Relaxed crystal structures

Na2(N3)F (R-3m), relaxed in r2SCAN:
{"group": "R-3m", "cell": {"a": 3.435, "c": 23.229}, "sites": [["F", "3a", 0, 0, 0], ["Na", "6c", 0, 0, 0.278], ["N", "3b", 0, 0, 0.5], ["N", "6c", 0, 0, 0.4496]]}

Na2(N3)F (C2/m), relaxed in r2SCAN:
{"group": "C2/m", "cell": {"a": 5.889, "b": 3.45, "c": 8.318, "beta": 113.06}, "sites": [["F", "2a", 0, 0, 0], ["Na", "4i", 0.4259, 0, 0.1682], ["N", "2c", 0, 0, 0.5], ["N", "4i", 0.8582, 0, 0.3545]]}

Na4O(N3)2 (Cmce), relaxed in r2SCAN:
{"group": "Cmce", "cell": {"a": 15.586, "b": 6.408, "c": 6.439}, "sites": [["O", "4a", 0, 0, 0], ["Na", "8d", 0.1466, 0, 0], ["Na", "8f", 0, 0.24, 0.26], ["N", "8d", 0.3468, 0, 0], ["N", "16g", 0.3471, 0.1304, 0.1286]]}

Na2(N3)F (C2/m), relaxed in r2SCAN:
{"group": "C2/m", "cell": {"a": 5.897, "b": 3.454, "c": 15.294, "beta": 92.39}, "sites": [["Na", "2a", 0, 0, 0], ["Na", "2d", 0, 0.5, 0.5], ["Na", "4i", 0.6843, 0, 0.1672], ["F", "4i", 0.3423, 0, 0.0832], ["N", "4i", 0.0237, 0, 0.2604], ["N", "4i", 0.0923, 0, 0.3333], ["N", "4i", 0.1608, 0, 0.4063]]}

Na2(N3)F (C2/c), relaxed in r2SCAN:
{"group": "C2/c", "cell": {"a": 3.418, "b": 5.947, "c": 15.372, "beta": 94.65}, "sites": [["F", "4a", 0, 0, 0], ["Na", "8f", 0.0312, 0.3334, 0.084], ["N", "4e", 0, 0.6654, 0.25], ["N", "8f", 0.076, 0.6655, 0.1771]]}
